Relaxed structures: Pnma SrZrO3(010) on Fd-3m ZnRh2O4(100)

1 cell of SrZrO3(010) on 1 of ZnRh2O4(100), with [001] along [011]; the film is strained by +4.0% and +3.2% in the plane and −1.8% along its normal. The learned potential PET-MAD placed the film on the substrate, for up to three pairs of terminations. DFT then relaxed up to 6 Å on each side of the interface, with the rest of the substrate held and the rest of the film rigid, and the same atoms of each slab alone.

The interface (74 O, 22 Rh, 10 Sr, 11 Zn and 10 Zr atoms), relaxed in r2SCAN+rVV10:
127
Lattice="6.0143 0 0 0 6.0143 0 0 0 57.6" pbc="T T F"
O 1.665 3.435 6.955
Rh 0.313 4.628 7.301
O 4.829 5.679 7.409
Zn 2.681 2.93 8.405
O 6.008 1.282 9.329
O 0.009 4.556 9.293
Rh 1.445 5.937 9.325
Rh 4.527 5.96 9.28
O 2.981 1.316 9.367
O 2.994 4.582 9.428
Zn 5.99 2.848 10.412
O 1.644 0.003 11.382
O 4.38 0.005 11.377
Rh 3.003 1.497 11.439
Rh 3.007 4.51 11.449
O 1.618 3.003 11.53
O 4.376 3.005 11.533
Zn 6.002 0 12.499
O 3.007 1.62 13.486
O 3.007 4.395 13.486
Rh 1.504 3.007 13.569
Rh 4.511 3.007 13.569
O 0 1.62 13.651
O 0 4.395 13.651
Zn 3.007 0 14.632
O 1.388 3.007 15.613
O 4.627 3.007 15.613
Rh 0 1.504 15.695
Rh 0 4.511 15.695
O 1.388 0 15.777
O 4.627 0 15.777
Zn 3.007 3.007 16.758
O 0 1.388 17.739
O 0 4.627 17.739
Rh 1.504 0 17.821
Rh 4.511 0 17.821
O 3.007 1.388 17.903
O 3.007 4.627 17.903
Zn 0 3.007 18.884
O 1.62 0 19.866
O 4.395 0 19.866
Rh 3.007 1.504 19.948
Rh 3.007 4.511 19.948
O 1.62 3.007 20.03
O 4.395 3.007 20.03
Zn 0 0 21.011
O 3.007 1.62 21.992
O 3.007 4.395 21.992
Rh 1.504 3.007 22.074
Rh 4.511 3.007 22.074
O 0 1.62 22.156
O 0 4.395 22.156
Zn 3.007 0 23.137
O 1.388 3.007 24.118
O 4.627 3.007 24.118
Rh 0 1.504 24.201
Rh 0 4.511 24.201
O 1.388 0 24.282
O 4.627 0 24.282
Zn 3.004 3.003 25.277
O 0.004 1.374 26.235
O 0.005 4.636 26.242
Rh 1.516 0.003 26.325
Rh 4.511 0.006 26.32
O 3.011 1.382 26.418
O 3.002 4.654 26.388
Zn 0.106 2.99 27.357
O 4.417 0.005 28.345
O 1.733 2.99 28.374
Rh 3.1 4.432 28.448
O 1.7 6.003 28.376
Rh 3.041 1.523 28.488
O 4.459 2.994 28.463
Zn 0.07 5.737 29.249
O 3.208 1.753 30.407
Rh 4.335 3.272 30.508
O 5.71 4.615 30.645
O 4.269 3.337 32.455
Zr 2.898 1.636 32.723
O 4.469 0.303 32.832
Zr 5.993 4.783 32.76
O 1.35 3.191 32.938
O 1.441 0.192 33.041
Sr 5.888 1.801 34.597
Sr 2.947 4.603 34.578
O 3.277 1.96 34.655
O 5.482 4.443 34.67
O 1.237 0.371 36.329
O 1.537 3.381 36.441
Zr 2.865 1.663 36.672
Zr 5.918 4.66 36.68
O 4.25 0.079 36.887
O 4.535 3.084 37.039
Sr 5.875 1.529 38.67
O 2.412 1.818 38.671
Sr 2.916 4.532 38.672
O 0.348 4.86 38.672
O 4.216 0.024 40.38
O 4.564 3.035 40.364
Zr 2.889 1.707 40.684
Zr 5.897 4.714 40.685
O 1.213 0.379 41.004
O 1.561 3.388 40.989
O 3.366 1.594 42.697
Sr 5.919 1.884 42.698
O 5.431 4.571 42.697
Sr 2.861 4.899 42.697
O 1.212 0.38 44.391
O 1.561 3.389 44.405
Zr 2.89 1.707 44.71
Zr 5.896 4.714 44.71
O 4.218 0.026 45.014
O 4.565 3.035 45.031
Sr 5.876 1.529 46.678
O 2.411 1.821 46.707
Sr 2.913 4.535 46.678
O 0.361 4.844 46.706
O 4.593 2.976 48.431
O 4.191 5.982 48.429
Zr 2.868 1.768 48.771
Zr 5.922 4.779 48.771
O 1.614 3.442 49.049
O 1.155 0.436 49.051
Sr 5.728 2.003 50.498
Sr 3.063 5.01 50.501
O 3.361 1.476 50.702
O 5.428 4.48 50.703

The strained slab of Pnma SrZrO3(010) alone (30 O, 10 Sr and 10 Zr atoms), relaxed in r2SCAN+rVV10:
50
Lattice="6.0143 0 0 0 6.0143 0 0 0 32" pbc="T T F"
O 4.373 3.245 6.89
O 4.399 0.242 7
Zr 2.941 1.734 7.158
Zr 5.815 4.722 7.154
O 1.368 3.226 7.333
O 1.388 0.222 7.358
Sr 5.926 1.727 8.891
Sr 2.83 4.709 8.906
O 3.3 1.816 9.064
O 5.465 4.662 9.062
O 1.254 0.367 10.745
O 1.499 3.378 10.794
Zr 2.857 1.669 11.098
Zr 5.895 4.671 11.101
O 4.253 0.116 11.377
O 4.509 3.125 11.435
Sr 5.862 1.554 13.08
O 2.4 1.843 13.081
Sr 2.904 4.557 13.082
O 0.335 4.885 13.082
O 4.204 0.049 14.79
O 4.551 3.059 14.774
Zr 2.877 1.732 15.095
Zr 5.884 4.738 15.095
O 1.201 0.403 15.414
O 1.548 3.413 15.399
O 3.354 1.619 17.107
Sr 5.907 1.909 17.108
O 5.419 4.595 17.107
Sr 2.848 4.924 17.107
O 1.2 0.405 18.802
O 1.549 3.414 18.815
Zr 2.877 1.732 19.12
Zr 5.884 4.739 19.12
O 4.205 0.051 19.424
O 4.553 3.06 19.441
Sr 5.864 1.553 21.088
O 2.398 1.846 21.117
Sr 2.901 4.559 21.088
O 0.348 4.869 21.117
O 4.58 3.001 22.841
O 4.178 6.007 22.84
Zr 2.856 1.793 23.181
Zr 5.909 4.804 23.181
O 1.143 0.461 23.461
O 1.602 3.466 23.459
Sr 5.716 2.028 24.908
Sr 3.051 5.034 24.912
O 3.349 1.501 25.112
O 5.416 4.505 25.113

The interface (74 O, 22 Rh, 10 Sr, 11 Zn and 10 Zr atoms), relaxed in r2SCAN+rVV10:
127
Lattice="6.0143 0 0 0 6.0143 0 0 0 57.6" pbc="T T F"
O 1.665 3.435 6.983
Rh 0.313 4.628 7.328
O 4.829 5.679 7.436
Zn 2.681 2.93 8.433
O 0.009 4.556 9.321
Rh 4.527 5.96 9.307
O 2.981 1.316 9.395
O 6.008 1.282 9.357
Rh 1.445 5.937 9.353
O 2.994 4.582 9.455
Zn 5.99 2.848 10.44
O 1.644 0.003 11.41
O 4.38 0.005 11.405
Rh 3.003 1.497 11.466
Rh 3.007 4.51 11.477
O 1.618 3.003 11.557
O 4.376 3.005 11.561
Zn 6.002 0 12.527
O 3.007 1.62 13.514
O 3.007 4.395 13.514
Rh 1.504 3.007 13.596
Rh 4.511 3.007 13.596
O 0 1.62 13.678
O 0 4.395 13.678
Zn 3.007 0 14.659
O 1.388 3.007 15.641
O 4.627 3.007 15.641
Rh 0 1.504 15.723
Rh 0 4.511 15.723
O 1.388 0 15.805
O 4.627 0 15.805
Zn 3.007 3.007 16.786
Rh 1.504 0 17.849
Rh 4.511 0 17.849
O 0 1.388 17.767
O 0 4.627 17.767
O 3.007 1.388 17.931
O 3.007 4.627 17.931
Zn 0 3.007 18.912
O 1.62 0 19.893
O 4.395 0 19.893
Rh 3.007 1.504 19.975
Rh 3.007 4.511 19.975
O 1.62 3.007 20.057
O 4.395 3.007 20.057
Zn 0 0 21.038
O 3.007 1.62 22.02
O 3.007 4.395 22.02
Rh 1.504 3.007 22.102
Rh 4.511 3.007 22.102
O 0 1.62 22.184
O 0 4.395 22.184
Zn 3.007 0 23.165
O 1.388 3.007 24.146
O 4.627 3.007 24.146
Rh 0 1.504 24.228
Rh 0 4.511 24.228
O 1.388 0 24.31
O 4.627 0 24.31
Zn 3.005 3.002 25.297
Rh 4.519 0 26.346
O 0.007 1.375 26.264
O 0.011 4.626 26.274
Rh 1.516 0 26.356
O 3.017 1.382 26.428
O 3.005 4.648 26.422
Zn 0.117 2.982 27.41
O 1.692 5.992 28.416
O 4.448 6.005 28.363
Rh 3.067 1.513 28.502
O 1.726 2.98 28.475
O 4.473 2.992 28.543
Rh 3.098 4.436 28.473
Zn 0.092 5.685 29.368
O 3.316 1.676 30.377
Rh 4.128 3.351 30.594
O 5.493 4.716 30.818
Sr 4.18 0.382 32.424
O 0.525 1.189 32.441
O 3.552 3.614 32.389
Sr 0.99 3.586 32.523
O 5.536 4.992 34.133
O 2.529 5.476 34.163
Zr 0.855 0.683 34.345
Zr 3.822 3.677 34.471
O 5.074 2.063 34.713
O 2.096 2.454 34.686
O 0.87 0.287 36.426
Sr 3.632 0.735 36.434
Sr 0.618 3.72 36.438
O 3.918 4.219 36.425
O 5.115 2.06 38.127
O 2.112 2.407 38.111
Zr 0.784 0.733 38.431
Zr 3.791 3.74 38.431
O 2.465 5.418 38.736
O 5.47 5.071 38.751
Sr 3.976 0.704 40.444
O 0.671 1.209 40.444
O 3.648 3.274 40.444
Sr 0.961 3.763 40.444
O 5.471 5.07 42.138
O 2.466 5.419 42.151
Zr 0.784 0.733 42.457
Zr 3.791 3.74 42.457
O 5.117 2.061 42.761
O 2.112 2.408 42.777
O 0.895 0.255 44.469
Sr 3.609 0.76 44.47
Sr 0.606 3.718 44.468
O 3.937 4.205 44.47
O 5.115 2.06 46.178
O 2.112 2.407 46.162
Zr 0.693 0.711 46.455
Zr 3.702 3.759 46.454
O 5.448 5.091 46.795
O 2.443 5.396 46.767
O 0.805 1.138 48.49
O 3.749 3.33 48.491
Sr 3.755 0.698 48.661
Sr 0.759 3.781 48.665
O 2.269 5.232 50.223
O 5.275 5.251 50.214
Zr 0.762 0.8 50.4
Zr 3.762 3.676 50.399
O 2.284 2.224 50.623
O 5.291 2.246 50.581

The strained slab of Pnma SrZrO3(010) alone (30 O, 10 Sr and 10 Zr atoms), relaxed in r2SCAN+rVV10:
50
Lattice="6.0143 0 0 0 6.0143 0 0 0 32" pbc="T T F"
O 0.596 1.23 6.912
O 3.603 3.29 6.912
Sr 4.132 0.925 7.122
Sr 1.126 3.596 7.121
O 5.578 5.034 8.559
O 2.571 5.5 8.563
Zr 0.896 0.736 8.841
Zr 3.905 3.786 8.841
O 5.108 2.06 9.18
O 2.101 2.459 9.181
O 0.927 0.28 10.898
Sr 3.661 0.782 10.941
Sr 0.654 3.74 10.939
O 3.948 4.239 10.899
O 5.156 2.084 12.595
O 2.153 2.431 12.58
Zr 0.825 0.757 12.9
Zr 3.832 3.764 12.9
O 5.511 5.095 13.22
O 2.506 5.443 13.205
Sr 4.017 0.728 14.913
O 0.712 1.234 14.913
O 3.689 3.299 14.913
Sr 1.002 3.787 14.913
O 5.513 5.094 16.607
O 2.507 5.443 16.62
Zr 0.825 0.757 16.926
Zr 3.832 3.764 16.926
O 5.158 2.085 17.23
O 2.153 2.432 17.246
O 0.936 0.28 18.938
Sr 3.65 0.784 18.939
Sr 0.647 3.742 18.937
O 3.978 4.229 18.939
O 5.156 2.084 20.647
O 2.153 2.431 20.631
Zr 0.734 0.735 20.924
Zr 3.743 3.783 20.923
O 2.484 5.42 21.236
O 5.489 5.115 21.264
O 0.847 1.162 22.959
O 3.79 3.354 22.96
Sr 3.796 0.722 23.131
Sr 0.8 3.805 23.134
O 2.31 5.256 24.692
O 5.316 5.275 24.683
Zr 0.804 0.824 24.869
Zr 3.803 3.701 24.868
O 5.332 2.27 25.05
O 2.325 2.248 25.092
